Relaxed structures: amorphous Si50Mg27Al23 oxide

A learned potential made each cell by melting and quenching, and DFT then relaxed it at 0 K.

A cell of the glass, with its volume free (Al8Mg10O60Si19), relaxed in r2SCAN+rVV10:
97
Lattice="10.6974 0 0 0 10.6974 0 0 0 10.6974" pbc="T T T"
Al 7.382 6.321 0.033
O 3.784 1.284 0.332
O 7.146 4.581 0.406
O 10.57 4.853 0.439
O 6.816 0.12 0.497
Mg 9.021 3.677 0.492
O 4.307 9.237 0.482
Si 0.936 6.032 0.588
O 8.893 9.256 0.887
Mg 2.763 10.378 0.907
O 4.503 4.708 1.074
O 0.253 7.454 1.141
Si 5.074 8.028 1.113
O 0.792 10.621 1.248
O 10.083 2.306 1.39
O 8.389 6.772 1.461
Si 6.03 4.249 1.584
Mg 5.285 0.976 1.665
O 1.965 5.344 1.738
Si 9.502 7.949 1.722
Al 7.394 9.82 1.812
O 3.965 7.12 1.92
Si 0.121 1.079 2.149
O 6.094 2.738 2.124
Mg 0.659 3.735 2.062
Si 3.547 5.588 2.1
O 6.363 8.366 2.074
O 3.641 0.297 2.636
O 1.465 1.947 2.799
O 6.471 5.105 2.895
O 6.74 0.102 3.107
Mg 7.317 6.843 3.179
O 9.919 0.484 3.321
O 10.226 4.61 3.258
O 9.391 8.463 3.252
Si 2.807 1.275 3.56
O 3.708 5.093 3.583
O 3.735 2.54 3.988
Mg 6.615 3.399 4.024
Al 9.707 9.842 4.411
O 8.682 6.232 4.649
Si 6.877 0.157 4.73
Si 3.745 3.976 4.715
Si 9.587 4.858 4.656
O 2.337 0.516 4.877
O 6.771 7.692 4.88
O 8.452 3.723 5.031
O 6.903 1.737 5.167
O 8.217 10.158 5.241
O 3.866 7.422 5.277
O 5.175 4.051 5.468
Al 5.258 8.408 5.455
O 5.628 10.161 5.52
O 2.456 4.177 5.625
O 0.223 9.88 5.648
O 10.643 5.052 5.872
Si 7.778 6.871 5.878
Si 1.463 0.049 6.132
Al 8.016 2.571 6.241
Si 1.408 4.998 6.543
O 7.065 5.716 6.676
O 8.735 7.686 6.891
O 1.159 1.432 6.966
Al 5.725 4.738 7.003
O 1.947 6.441 7.01
Al 3.781 7.102 7.002
O 2.395 9.832 7.101
O 5.312 8.173 7.199
O 9.198 1.922 7.289
O 6.792 3.257 7.474
Mg 6.029 9.862 7.648
O 1.246 4.048 7.838
O 4.465 5.588 7.869
Si 1.443 2.49 8.15
O 6.957 0.739 8.473
Si 8.744 7.85 8.518
Mg 1.255 7.416 8.561
O 3.249 8.01 8.578
Si 3.02 9.637 8.584
O 4.308 0.024 8.685
O 2.938 2.284 8.7
Si 9.53 1.736 8.839
Si 6.824 2.316 8.81
O 7.594 8.983 8.853
O 10.252 8.274 8.989
O 0.288 2.25 9.283
O 8.301 6.51 9.304
O 9.4 0.283 9.521
Si 4.086 1.504 9.511
O 5.397 2.515 9.496
O 8.276 2.626 9.597
Mg 3.973 6.372 9.639
O 1.939 9.933 9.721
Al 7.753 10.421 9.798
O 1.942 6.365 10.081
Mg 0.06 9.768 10.315
O 5.705 6.976 10.67

A cell of the glass, with its volume free (Al10Mg10O63Si19), relaxed in r2SCAN+rVV10:
102
Lattice="10.9401 0 0 0 10.9401 0 0 0 10.9401" pbc="T T T"
Al 1.595 3.43 0.035
Si 4.168 1.779 0.382
O 6.611 4.888 0.361
Mg 0.499 10.402 0.381
O 2.186 5.031 0.462
O 9.754 0.538 0.57
Si 6.869 6.431 0.622
O 5.495 2.656 0.651
Mg 9.888 2.455 0.845
Si 8.446 10.566 0.852
O 8.433 6.644 1.161
Si 6.655 3.558 1.278
O 4.339 9.38 1.339
O 8.134 2.961 1.393
O 0.884 2.66 1.459
O 5.845 7.132 1.638
O 3.032 7.175 1.7
O 9.009 9.22 1.67
O 7.252 0.167 1.788
O 3.751 1.134 1.777
O 1.664 10.003 1.838
Si 4.433 7.867 1.982
O 0.035 6.649 2.064
Al 3.228 10.533 2.264
Si 9.465 6.338 2.437
Mg 2.071 5.513 2.5
Mg 1.285 8.143 2.489
O 6.485 3.999 2.856
O 9.209 4.893 3.026
O 9.975 2.275 3.078
Si 0.621 2.513 3.083
Si 9.342 9.141 3.283
Si 7.181 0.242 3.445
Al 8.375 3.129 3.407
O 3.621 4.65 3.501
O 8.936 7.516 3.635
O 10.876 9.318 3.583
O 4.653 8.025 3.657
O 1.044 3.957 3.778
O 1.551 1.487 3.933
O 7.357 1.735 3.88
Al 5.197 4.098 4.007
O 2.001 6.925 3.965
O 3.268 10.169 4.039
O 8.353 10.171 3.997
O 5.816 10.456 3.96
Si 4.673 9.465 4.484
Mg 1.238 10.513 4.521
Mg 2.778 3.083 4.61
Mg 10.363 4.579 4.686
Mg 3.741 6.363 4.678
O 4.767 2.715 5.006
O 8.745 3.673 5.111
O 5.445 5.485 5.155
O 10.612 6.296 5.483
Al 1.238 7.066 5.486
Al 9.106 7.167 5.506
O 1.237 8.792 5.79
O 4.839 8.984 6.025
O 7.797 6.287 6.112
O 9.484 8.674 6.215
O 0.028 10.851 6.341
Si 6.434 5.567 6.459
O 2.426 6.214 6.487
O 3.121 3.756 6.567
O 8.663 1.464 6.683
Al 4.83 3.159 6.701
Al 8.244 3.162 6.68
Si 10.9 9.229 6.71
O 6.564 3.919 6.785
Si 9.986 0.838 7.317
Si 2.285 4.871 7.404
O 0.721 4.444 7.549
Si 5.388 9.487 7.486
O 4.8 0.046 7.663
O 5.649 6.231 7.678
O 6.974 9.431 7.695
O 0.069 1.961 7.888
O 9.157 3.843 8.036
O 0.357 8.542 8.112
O 4.842 2.521 8.287
Si 10.667 3.468 8.416
O 9.55 10.702 8.436
Si 5.354 1.113 8.781
O 4.749 8.659 8.767
Al 7.862 10.497 8.771
O 2.853 4.967 8.905
O 6.929 1.004 8.995
Al 5.487 7.077 9.154
Si 0.995 8.516 9.589
O 1.817 7.149 9.795
O 1.92 9.808 9.934
O 0.072 3.447 10.034
O 6.989 7.21 10.138
O 4.62 0.602 10.208
Si 2.834 5.965 10.211
O 4.342 6.507 10.331
Mg 3.827 9.67 10.27
O 7.934 9.833 10.434
O 2.96 2.497 10.58
O 10.711 8.63 10.637
Mg 8.875 8.099 10.739

A cell of the glass, with its volume free (Al8Mg11O61Si19), relaxed in r2SCAN+rVV10:
99
Lattice="10.6994 0 0 0 10.6994 0 0 0 10.6994" pbc="T T T"
Mg 0.714 7.046 0.046
O 10.493 10.06 0.102
Al 8.888 0.179 0.198
Si 3.594 5.649 0.173
Si 7.967 7.829 0.169
Si 5.492 1.584 0.478
O 3.951 1.876 0.477
Al 9.021 5.327 0.923
O 2.398 6.428 0.902
O 8.084 9.241 1.006
O 2.238 9.861 1.069
O 6.203 0.456 1.333
O 6.197 2.967 1.259
O 7.731 6.603 1.257
Si 0.672 9.729 1.41
O 10.645 2.998 1.531
O 4.379 4.96 1.456
O 10.573 5.824 1.675
O 0.315 8.178 1.748
O 8.718 0.952 1.867
Si 5.185 3.816 2.228
Al 6.89 9.879 2.24
O 8.398 4.507 2.33
Mg 7.908 2.666 2.362
O 0.144 10.485 2.746
Mg 2.821 6.309 2.805
Si 10.629 6.983 2.836
O 5.538 9.07 2.889
O 4.237 2.795 3.042
Al 0.519 3.665 3.018
O 2.157 4.483 3.04
Si 9.323 0.272 3.237
Al 7.705 5.941 3.177
O 6.042 4.602 3.403
O 9.185 7.064 3.544
O 8.15 9.88 3.59
O 1.546 2.233 3.659
Si 2.85 3.183 3.748
O 1.177 6.916 3.862
O 6.671 7.118 4.03
O 3.851 7.38 4.038
Si 5.313 8.039 4.093
O 7.346 2.449 4.223
O 9.722 1.18 4.473
O 10.569 4.43 4.485
O 2.727 10.298 4.538
Mg 0.955 0.552 4.584
Si 6.775 3.838 4.75
Mg 8.163 8.254 4.8
O 7.973 5.008 4.88
Mg 2.144 8.403 4.975
O 3.188 3.612 5.274
O 0.346 9.432 5.343
O 5.579 8.748 5.584
O 4.733 1.117 5.713
Si 9.418 4.625 5.68
Mg 1.136 5.736 5.685
Si 3.366 0.303 5.817
O 5.886 3.782 6.052
Mg 8.749 1.601 6.178
O 2.156 1.407 6.308
O 9.973 5.928 6.469
O 2.11 7.187 6.53
O 9.169 3.373 6.574
O 8.786 8.565 6.581
Si 2.712 2.94 6.669
Si 10.136 9.479 6.676
Al 5.471 2.28 6.799
O 3.538 9.796 6.929
Si 5.016 9.098 7.058
O 9.943 0.311 7.196
O 1.672 4.056 7.213
O 7.031 1.551 7.327
O 3.915 2.656 7.748
O 5.976 10.056 7.908
Mg 9.553 7.114 8.015
O 4.821 7.816 8.031
O 0.187 8.731 7.952
Al 1.613 7.676 8.088
Si 6.852 0.532 8.6
Al 1.557 4.635 8.872
O 0.85 6.226 8.901
Mg 0.193 0.296 8.971
O 2.206 0.343 9.392
O 8.065 10.578 9.385
O 5.998 1.48 9.627
Mg 2.947 2.226 9.637
Si 5.138 8.028 9.62
O 2.108 8.368 9.627
O 1.053 3.166 9.735
O 3.124 4.633 9.714
O 6.734 8.05 9.854
O 9.741 1.618 10.131
O 9.276 7.274 10.071
O 4.383 9.387 10.174
Si 2.776 9.747 10.201
O 9.417 4.289 10.307
O 4.687 6.683 10.339
Si 10.372 3.012 10.623

A cell of the glass, with its volume free (Al8Mg10O60Si19), relaxed in r2SCAN+rVV10:
97
Lattice="10.6106 0 0 0 10.6106 0 0 0 10.6106" pbc="T T T"
O 4.306 2.71 0.276
Si 4.859 4.173 0.418
Al 2.476 5.497 0.417
O 8.234 2.524 0.708
O 9.102 5.97 0.829
O 1.482 2.367 1.1
Si 0.473 3.599 1.085
O 0.939 9.961 1.328
O 6.178 1.314 1.428
O 6.192 4.093 1.425
O 3.914 5.126 1.432
O 1.179 5.061 1.509
O 5.991 8.745 1.534
Si 7.012 2.681 1.72
O 3.62 0.223 1.908
O 0.102 7.496 1.913
Mg 3.972 8.881 1.863
Al 10.241 5.868 2.235
O 9.939 3.869 2.288
Si 4.951 0.935 2.432
Mg 1.769 0.958 2.381
Si 0.733 8.791 2.465
O 8.204 10.035 2.537
Si 6.741 9.347 2.844
O 2.254 8.412 2.954
O 4.609 2.364 3.199
Mg 4.874 4.569 3.159
O 9.863 1.371 3.314
O 7.406 2.842 3.263
O 5.69 10.463 3.437
Al 9.113 2.916 3.56
O 4.347 7.745 3.701
O 10.59 9.517 3.686
Si 9.306 10.52 3.701
O 9.945 6.048 3.974
O 6.916 8.165 3.956
O 2.213 1.603 4.125
O 5.927 5.708 4.441
Si 2.831 7.89 4.432
Si 3.542 2.322 4.49
Si 5.69 7.314 4.583
O 3.515 3.998 4.654
O 0.961 4.215 4.946
O 2.499 6.351 4.86
O 8.959 3.901 5.062
O 8.647 10.43 5.135
Si 10.17 5.002 5.155
Si 2.359 4.856 5.467
O 2.394 8.881 5.555
O 4.411 1.774 5.707
Mg 7.119 4.72 5.724
O 5.202 7.905 6.013
Al 9.135 9.731 6.626
O 6.648 2.927 6.718
O 10.264 5.555 6.703
O 9.923 8.139 6.802
O 7.761 6.283 6.856
Si 5.223 2.085 7.061
O 2.389 4.672 7.066
Mg 1.312 9.084 7.11
O 10.563 0.025 7.263
O 4.797 5.753 7.329
Si 9.252 6.723 7.312
Si 4.695 7.371 7.446
O 7.718 9.654 7.561
O 5.488 0.584 7.656
O 9.73 2.577 7.772
Al 7.976 2.88 7.984
O 3.193 7.841 7.996
O 4.311 2.935 8.056
Si 10.603 1.29 8.328
Al 3.812 4.595 8.302
Si 6.814 0.036 8.401
Mg 0.823 3.939 8.379
O 1.444 1.945 8.556
O 5.685 7.829 8.598
Mg 6.615 5.932 8.713
O 7.625 1.394 8.805
O 7.709 4.317 8.871
O 9.434 6.628 8.931
O 1.569 9.275 9.228
O 2.493 4.436 9.596
Si 2.817 8.241 9.568
O 5.047 5.056 9.696
O 10.08 0.591 9.759
O 6.666 10.052 9.909
Mg 2.687 2.373 9.983
O 10.504 3.815 10.209
O 7.236 7.19 10.293
Al 5.959 8.482 10.288
Al 0.227 9.709 10.327
O 2.187 7.065 10.435
Si 8.849 7.203 10.372
O 4.09 8.74 10.45
Mg 8.661 4.269 10.502
O 9.445 8.693 10.512
Mg 8.164 0.688 10.603

A cell of the glass, with its volume free (Al10Mg10O63Si19), relaxed in r2SCAN+rVV10:
102
Lattice="10.8918 0 0 0 10.8918 0 0 0 10.8918" pbc="T T T"
O 8.708 4.224 0.014
O 8.302 0.456 0.1
O 6.534 9.378 0.138
O 1.187 3.216 0.419
Al 5.357 5.819 0.423
Al 0.005 2.015 0.515
O 0.447 6.815 0.462
O 10.799 0.251 0.819
Si 9.79 6.907 0.949
O 6.736 6.749 1.021
O 3.806 10.689 1.21
O 5.49 2.63 1.43
Al 3.973 3.503 1.471
Si 8.967 4.091 1.6
O 4.302 5.219 1.655
O 9.828 2.703 1.767
O 9.516 5.591 1.897
O 9.818 8.215 1.963
Mg 0.404 9.768 2.145
Al 3.828 9.455 2.298
O 4.595 7.916 2.357
O 7.664 3.731 2.547
Al 6.326 7.596 2.511
Si 6.423 2.572 2.702
Mg 9.005 1.154 2.833
O 3.218 3.133 2.992
O 7.31 8.995 3.043
O 2.121 9.317 3.022
O 7.029 1.141 3.096
Si 8.926 8.849 3.226
O 9.68 10.263 3.274
Mg 4.307 6.229 3.427
O 6.264 6.375 3.722
O 5.696 3.316 3.983
O 4.309 9.955 4.031
Mg 6.306 10.439 4.169
Si 4.044 3.473 4.326
Mg 7.216 4.848 4.304
O 9.155 7.822 4.422
Si 2.834 9.431 4.528
O 9.497 1.745 4.646
O 9.338 5.087 4.573
O 3.919 4.98 4.894
O 2.796 7.895 5.141
Si 9.673 6.515 5.217
O 0.367 6.726 5.448
O 3.73 2.392 5.473
O 2.042 10.458 5.464
O 7.776 10.738 5.631
Si 9.246 0.604 5.774
Mg 9.357 3.412 5.797
O 10.342 10.304 5.969
O 7.573 4.216 6.183
Si 1.688 7.278 6.23
O 5.814 1.175 6.526
O 5.923 9.378 6.491
Si 0.921 10.157 6.616
O 8.859 6.603 6.661
O 6.194 6.286 6.761
Si 4.514 2.101 6.86
Mg 4.237 5.47 6.867
O 2.229 5.969 6.99
Si 6.685 10.743 6.951
O 9.094 1.457 7.1
Si 7.619 5.554 7.064
O 1.2 8.617 7.066
Al 5.953 7.915 7.456
O 10.143 3.77 7.602
O 1.043 0.4 7.747
O 3.541 1.122 7.701
O 4.767 3.477 7.69
Mg 0.688 4.988 7.823
O 4.26 7.461 7.823
Al 9.318 2.466 8.445
O 7.258 10.739 8.416
Si 2.167 1.249 8.528
O 1.799 2.872 8.647
O 7.924 5.392 8.65
O 0.009 6.695 8.721
O 7.197 7.945 8.692
Mg 9.284 7.892 8.763
O 7.661 2.825 9.052
Si 3.868 7.964 9.327
O 4.115 9.521 9.404
O 9.932 9.654 9.49
Mg 5.298 2.834 9.579
Si 7.596 4.272 9.743
O 1.751 5.15 9.66
O 10.208 1.612 9.773
O 2.346 7.672 9.806
Si 1.111 6.667 9.881
O 2.408 0.787 10.026
O 5.397 0.98 10.052
Si 2.11 3.622 10.077
Al 6.822 10.834 10.141
O 4.901 7.082 10.232
O 6.109 4.523 10.334
Al 3.964 0.027 10.427
Si 9.73 0.044 10.369
Al 7.017 7.851 10.46
O 3.622 3.426 10.601
O 8.807 7.282 10.636

A cell of the glass, with its volume free (Al8Mg11O61Si19), relaxed in r2SCAN+rVV10:
99
Lattice="10.5325 0 0 0 10.5325 0 0 0 10.5325" pbc="T T T"
O 5.008 1.397 0.124
Mg 7.096 1.709 0.078
O 1.567 8.731 0.229
Si 10.201 1.464 0.343
O 9.743 7.287 0.294
Mg 5.34 6.078 0.369
Mg 2.252 0.034 0.506
O 2.8 3.077 0.546
O 0.839 5.14 0.51
O 5.197 4.011 0.74
Mg 7.267 9.332 0.899
O 8.785 1.686 1.034
O 7.646 4.553 0.99
O 6.331 7.714 1.196
O 0.828 1.01 1.437
Si 1.984 8.299 1.725
Si 9.726 7.623 1.885
O 8.83 8.941 2.046
Al 6.346 4.241 2.195
O 2.817 6.955 2.166
O 2.785 9.653 2.17
O 5.478 5.791 2.389
O 6.388 2.406 2.542
O 0.588 8.086 2.543
O 9.145 6.323 2.568
O 7.077 10.472 2.634
Si 5.853 7.344 2.731
Mg 8.595 2.259 2.925
O 9.85 3.678 2.883
O 4.86 8.461 3.244
Al 0.916 1.2 3.253
Si 9.028 4.93 3.345
Si 6.194 1.054 3.454
Al 8.642 9.992 3.468
O 9.79 0.755 3.594
O 7.463 4.482 3.643
Si 2.762 6.653 3.796
Al 3.624 9.614 3.773
O 4.755 0.562 3.904
O 1.641 2.652 3.952
O 6.901 7.263 4.022
O 1.351 5.864 4.088
O 1.929 0.122 4.276
O 3.915 5.738 4.44
O 7.451 1.29 4.629
O 2.73 8.116 4.558
O 9.375 5.41 4.918
O 8.57 8.982 4.952
Si 7.158 8.182 5.337
Si 0.399 5.655 5.387
Si 1.856 3.079 5.461
Mg 7.466 5.043 5.578
O 6.115 9.289 5.801
Si 1.959 0.161 5.908
O 0.843 4.218 6.037
Al 4.017 5.122 6.042
O 3.324 3.485 6.094
Si 7.493 1.744 6.25
O 3.5 10.257 6.16
O 0.427 6.987 6.266
Mg 2.248 7.931 6.449
Mg 9.871 8.587 6.377
O 1.654 1.708 6.458
O 5.88 1.654 6.521
O 7.776 3.303 6.454
O 7.441 7.05 6.519
Al 5.174 0.006 6.552
O 0.981 9.624 6.574
O 5.667 5.125 6.75
O 3.032 6.135 7.046
O 8.334 0.768 7.311
Mg 6.049 3.34 7.747
Al 6.262 6.526 7.771
Mg 2.774 2.544 8.001
O 9.359 9.001 8.213
O 5.263 0.078 8.269
O 5.294 7.851 8.261
O 2.646 8.444 8.304
Al 2.41 5.963 8.653
Si 8.752 10.422 8.689
O 4.432 3.159 8.86
O 2.029 4.234 8.914
O 0.797 6.65 8.937
Mg 0.729 8.695 8.998
Si 3.974 8.11 9.142
O 2.864 0.887 9.326
O 7.293 3.14 9.304
O 6.667 5.697 9.289
O 9.204 5.084 9.425
Si 4.375 0.304 9.517
O 10.087 0.423 9.592
O 3.673 6.615 9.831
O 7.567 10.431 9.815
Si 7.731 4.575 9.921
Si 10.364 6.002 10.057
O 0.314 2.756 10.162
O 4.232 9.356 10.236
Si 1.499 3.799 10.4
Si 4.331 2.965 10.462
